Relaxed structures: GaAs/Al0.125Ga0.875As0.6875P0.3125 on GaAs(001)

Each layer is strained to the substrate's lattice, and an alloy is one quasirandom cell.

A superlattice of the two layers (Al3As42Ga45P6), relaxed in r2SCAN:
96
Lattice="7.9917 0 0 0 7.9917 0 0 0 33.5295" pbc="T T T"
Ga -0.001 0.045 0.708
Ga 3.997 0.01 0.742
Ga 3.998 3.988 0.747
Ga 7.99 3.952 0.712
As 1.99 0.011 2.135
As 6.002 0.011 2.136
As 1.989 3.985 2.137
As 6.002 3.985 2.14
Ga 1.989 5.994 3.535
Ga 6.003 5.995 3.537
Ga 1.997 1.998 3.554
Ga 5.995 1.997 3.555
As 3.996 5.994 4.94
As 0 1.998 4.963
As 3.995 1.998 4.959
As 0 5.994 4.957
Ga 0 3.997 6.366
Ga 3.996 4 6.36
Ga 0 7.99 6.367
Ga 3.996 7.988 6.361
As 1.999 3.997 7.774
As 5.992 3.997 7.774
As 1.999 7.99 7.774
As 5.992 7.99 7.774
Ga 1.998 1.998 9.184
Ga 5.993 1.998 9.184
Ga 1.998 5.994 9.185
Ga 5.993 5.994 9.186
As 0 1.997 10.595
As 3.995 1.997 10.593
As 0 5.994 10.594
As 3.995 5.994 10.594
Ga 3.995 0 12.003
Ga 0 3.997 12.004
Ga 3.995 3.995 12
Ga 0 7.99 12.005
As 2.001 3.996 13.414
As 5.99 3.996 13.411
As 1.999 7.99 13.417
As 5.992 7.99 13.415
Ga 1.998 1.999 14.825
Ga 5.994 2 14.821
Ga 2.005 5.991 14.829
Ga 5.986 5.99 14.825
As 3.998 1.998 16.23
As 7.989 1.997 16.229
As 7.989 5.992 16.229
As 3.997 5.992 16.254
Ga 7.991 3.995 17.637
Al 7.986 7.99 17.633
Ga 4 0.012 17.654
Ga 3.996 3.982 17.657
As 1.988 0.011 19.037
As 6.003 0.01 19.059
As 1.99 3.983 19.057
As 6.002 3.984 19.061
Ga 1.997 6.003 20.431
Ga 1.955 1.987 20.478
Ga 6.038 1.998 20.495
Ga 5.994 5.993 20.45
P 0.01 1.989 21.845
As 0.009 6.001 21.841
As 3.986 6.002 21.843
As 3.987 1.99 21.856
Ga 0.005 0.044 23.222
Ga 0.044 3.951 23.188
Ga 3.948 4.001 23.236
Ga 3.993 7.987 23.272
P 1.983 0.001 24.566
P 1.982 3.997 24.566
As 6.007 3.998 24.567
P 6.011 7.99 24.564
Ga 1.994 1.998 25.87
Ga 5.998 1.953 25.904
Ga 1.949 5.997 25.895
Al 6.045 6.039 25.93
As 0.01 1.99 27.292
As 3.987 1.99 27.286
P 0.009 6.004 27.28
As 3.989 6.003 27.281
Ga 0.001 4.045 28.636
Ga 3.984 0.004 28.703
Ga 3.994 3.993 28.685
Al 0.013 7.944 28.651
As 1.98 0 30.094
As 6.013 0 30.071
As 1.981 3.997 30.075
As 6.01 3.998 30.07
Ga 1.941 2.003 31.501
Ga 6.051 1.999 31.492
Ga 1.999 5.99 31.483
Ga 5.993 5.995 31.474
As 3.998 2.002 32.853
P 7.99 2 32.872
As 3.998 5.991 32.881
As 7.989 5.992 32.879
